Relaxed structures: Rb2KNbO4

In Rb2KNbO4, one K atom in 4 was replaced by Ca or Ba. All runs used one cell of 32 atoms, in which the atoms and the lattice relaxed.

Rb2KNbO4 (I-42m), relaxed in r2SCAN+rVV10 (our DFT code):
{"group": "I-42m", "cell": {"a": 5.648, "c": 11.534}, "sites": [["K", "2a", 0, 0, 0], ["Nb", "2b", 0, 0, 0.5], ["O", "8i", 0.19, 0.19, 0.5929], ["Rb", "4d", 0, 0.5, 0.25]]}

Rb2KNbO4 (I-42m), relaxed in OFR2 (VASP):
{"group": "I-42m", "cell": {"a": 5.649, "c": 11.484}, "sites": [["K", "2a", 0, 0, 0], ["Nb", "2b", 0, 0, 0.5], ["O", "8i", 0.1904, 0.1904, 0.5933], ["Rb", "4d", 0, 0.5, 0.25]]}

Ca substituting for K in Rb2KNbO4 (I-42m), 1 in 4, spin-polarized, relaxed in r2SCAN (VASP) (doubtful):
{"group": "I-4m2", "cell": {"a": 7.818, "c": 24.084}, "sites": [["Ca", "2a", 0, 0, 0], ["K", "2b", 0, 0, 0.5], ["K", "2c", 0, 0.5, 0.25], ["K", "2d", 0, 0.5, 0.75], ["Nb", "4e", 0, 0, 0.2521], ["Nb", "4f", 0, 0.5, 0.5088], ["O", "8i", 0, 0.1906, 0.7938], ["O", "8i", 0, 0.1933, 0.2973], ["O", "8i", 0, 0.2965, 0.0331], ["O", "8i", 0, 0.3077, 0.5531], ["Rb", "16j", 0.2374, 0.2489, 0.126]]}

Ca substituting for K in Rb2KNbO4 (I-42m), 1 in 4, spin-polarized, relaxed in PBEsol (our DFT code):
{"group": "I-4m2", "cell": {"a": 7.757, "c": 23.909}, "sites": [["Ca", "2a", 0, 0, 0], ["K", "2b", 0, 0, 0.5], ["K", "2c", 0, 0.5, 0.25], ["K", "2d", 0, 0.5, 0.75], ["Nb", "4e", 0, 0, 0.251], ["Nb", "4f", 0, 0.5, 0.5069], ["O", "8i", 0, 0.1921, 0.7952], ["O", "8i", 0, 0.1936, 0.2968], ["O", "8i", 0, 0.2914, 0.0344], ["O", "8i", 0, 0.308, 0.5517], ["Rb", "16j", 0.2418, 0.25, 0.1263]]}

Ca substituting for K in Rb2KNbO4 (I-42m), 1 in 4, spin-polarized, relaxed in r2SCAN+rVV10 (our DFT code):
{"group": "I-4m2", "cell": {"a": 7.728, "c": 24.09}, "sites": [["Ca", "2a", 0, 0, 0], ["K", "2b", 0, 0, 0.5], ["K", "2c", 0, 0.5, 0.25], ["K", "2d", 0, 0.5, 0.75], ["Nb", "4e", 0, 0, 0.2506], ["Nb", "4f", 0, 0.5, 0.5066], ["O", "8i", 0, 0.1924, 0.7954], ["O", "8i", 0, 0.1939, 0.2962], ["O", "8i", 0, 0.2909, 0.0346], ["O", "8i", 0, 0.3075, 0.5511], ["Rb", "16j", 0.2418, 0.2511, 0.1262]]}

Ca substituting for K in Rb2KNbO4 (I-42m), 1 in 4, spin-polarized, relaxed in OFR2 (VASP):
{"group": "I-4m2", "cell": {"a": 7.748, "c": 23.917}, "sites": [["Ca", "2a", 0, 0, 0], ["K", "2b", 0, 0, 0.5], ["K", "2c", 0, 0.5, 0.25], ["K", "2d", 0, 0.5, 0.75], ["Nb", "4e", 0, 0, 0.2517], ["Nb", "4f", 0, 0.5, 0.5082], ["O", "8i", 0, 0.1924, 0.7946], ["O", "8i", 0, 0.1948, 0.2974], ["O", "8i", 0, 0.2937, 0.0339], ["O", "8i", 0, 0.3063, 0.5528], ["Rb", "16j", 0.2385, 0.2493, 0.126]]}

Ba substituting for K in Rb2KNbO4 (I-42m), 1 in 4, spin-polarized, relaxed in r2SCAN (our DFT code):
{"group": "I-4m2", "cell": {"a": 7.995, "c": 23.813}, "sites": [["Ba", "2a", 0, 0, 0], ["K", "2b", 0, 0, 0.5], ["K", "2c", 0, 0.5, 0.25], ["K", "2d", 0, 0.5, 0.75], ["Nb", "4e", 0, 0, 0.2496], ["Nb", "4f", 0, 0.5, 0.5031], ["O", "8i", 0, 0.1894, 0.295], ["O", "8i", 0, 0.1896, 0.7956], ["O", "8i", 0, 0.3061, 0.0415], ["O", "8i", 0, 0.312, 0.548], ["Rb", "16j", 0.2481, 0.2506, 0.3723]]}

Ba substituting for K in Rb2KNbO4 (I-42m), 1 in 4, spin-polarized, relaxed in PBEsol (our DFT code):
{"group": "I-4m2", "cell": {"a": 7.949, "c": 23.583}, "sites": [["Ba", "2a", 0, 0, 0], ["K", "2b", 0, 0, 0.5], ["K", "2c", 0, 0.5, 0.25], ["K", "2d", 0, 0.5, 0.75], ["Nb", "4e", 0, 0, 0.2498], ["Nb", "4f", 0, 0.5, 0.5033], ["O", "8i", 0, 0.1903, 0.2957], ["O", "8i", 0, 0.1905, 0.7958], ["O", "8i", 0, 0.3046, 0.0415], ["O", "8i", 0, 0.3111, 0.5486], ["Rb", "16j", 0.2488, 0.2509, 0.3724]]}

Ba substituting for K in Rb2KNbO4 (I-42m), 1 in 4, spin-polarized, relaxed in r2SCAN+rVV10 (our DFT code):
{"group": "I-4m2", "cell": {"a": 7.934, "c": 23.702}, "sites": [["Ba", "2a", 0, 0, 0], ["K", "2b", 0, 0, 0.5], ["K", "2c", 0, 0.5, 0.25], ["K", "2d", 0, 0.5, 0.75], ["Nb", "4e", 0, 0, 0.2492], ["Nb", "4f", 0, 0.5, 0.5026], ["O", "8i", 0, 0.1905, 0.2949], ["O", "8i", 0, 0.1909, 0.7962], ["O", "8i", 0, 0.305, 0.0424], ["O", "8i", 0, 0.3108, 0.5477], ["Rb", "16j", 0.2474, 0.2499, 0.3724]]}

Ba substituting for K in Rb2KNbO4 (I-42m), 1 in 4, spin-polarized, relaxed in OFR2 (VASP):
{"group": "I-4m2", "cell": {"a": 7.935, "c": 23.614}, "sites": [["Ba", "2a", 0, 0, 0], ["K", "2b", 0, 0, 0.5], ["K", "2c", 0, 0.5, 0.25], ["K", "2d", 0, 0.5, 0.75], ["Nb", "4e", 0, 0, 0.2508], ["Nb", "4f", 0, 0.5, 0.5042], ["O", "8i", 0, 0.1911, 0.7948], ["O", "8i", 0, 0.1916, 0.2965], ["O", "8i", 0, 0.3061, 0.0412], ["O", "8i", 0, 0.3095, 0.5494], ["Rb", "16j", 0.2462, 0.2499, 0.1273]]}
